Relaxed crystal structures

Mg2PdO4 (Imma), relaxed in r2SCAN:
{"group": "Imma", "cell": {"a": 5.928, "b": 6.042, "c": 8.519}, "sites": [["Mg", "4c", 0.25, 0.25, 0.25], ["Mg", "4e", 0, 0.25, 0.6425], ["Pd", "4a", 0, 0, 0], ["O", "8h", 0, 0.0193, 0.2355], ["O", "8i", 0.2265, 0.25, 0.0029]]}

LiMgVO4 (Imma), relaxed in r2SCAN:
{"group": "Imma", "cell": {"a": 5.958, "b": 5.754, "c": 8.147}, "sites": [["Mg", "4c", 0.25, 0.25, 0.25], ["V", "4e", 0, 0.25, 0.6278], ["Li", "4a", 0, 0, 0], ["O", "8h", 0, 0.0005, 0.2502], ["O", "8i", 0.268, 0.25, -0.0067]]}

LiBiMgO4 (Imma), relaxed in r2SCAN:
{"group": "Imma", "cell": {"a": 6.103, "b": 6.466, "c": 8.67}, "sites": [["Mg", "4c", 0.25, 0.25, 0.25], ["Li", "4e", 0, 0.25, 0.6403], ["Bi", "4a", 0, 0, 0], ["O", "8h", 0, 0.0266, 0.2346], ["O", "8i", 0.2353, 0.25, 0.0049]]}

NaBiMgO4 (Imma), relaxed in r2SCAN:
{"group": "Imma", "cell": {"a": 6.356, "b": 6.601, "c": 8.961}, "sites": [["Mg", "4c", 0.25, 0.25, 0.25], ["Na", "4e", 0, 0.25, 0.6416], ["Bi", "4a", 0, 0, 0], ["O", "8h", 0, 0.0365, 0.2267], ["O", "8i", 0.2219, 0.25, 0.0087]]}

CuMgAuO4 (Imma), relaxed in r2SCAN:
{"group": "Imma", "cell": {"a": 5.452, "b": 5.789, "c": 11.823}, "sites": [["Cu", "4c", 0.25, 0.25, 0.25], ["Mg", "4e", 0, 0.25, 0.6434], ["Au", "4a", 0, 0, 0], ["O", "8h", 0, 0.0401, 0.2646], ["O", "8i", 0.2376, 0.25, -0.0329]]}

AgMgAuO4 (Imma), relaxed in r2SCAN:
{"group": "Imma", "cell": {"a": 5.794, "b": 5.904, "c": 11.492}, "sites": [["Ag", "4c", 0.25, 0.25, 0.25], ["Mg", "4e", 0, 0.25, 0.6265], ["Au", "4a", 0, 0, 0], ["O", "8h", 0, 0.0235, 0.2763], ["O", "8i", 0.2271, 0.25, -0.0241]]}

MgPdGeO4 (Imma), relaxed in r2SCAN:
{"group": "Imma", "cell": {"a": 5.756, "b": 5.763, "c": 9.536}, "sites": [["Mg", "4c", 0.25, 0.25, 0.25], ["Ge", "4e", 0, 0.25, 0.6173], ["Pd", "4a", 0, 0, 0], ["O", "8h", 0, 0.006, 0.2878], ["O", "8i", 0.2492, 0.25, 0.0012]]}

NaMgSbO4 (Imma), relaxed in r2SCAN:
{"group": "Imma", "cell": {"a": 6.26, "b": 6.245, "c": 8.941}, "sites": [["Mg", "4c", 0.25, 0.25, 0.25], ["Na", "4e", 0, 0.25, 0.6397], ["Sb", "4a", 0, 0, 0], ["O", "8h", 0, 0.0299, 0.2157], ["O", "8i", 0.2132, 0.25, 0.0049]]}
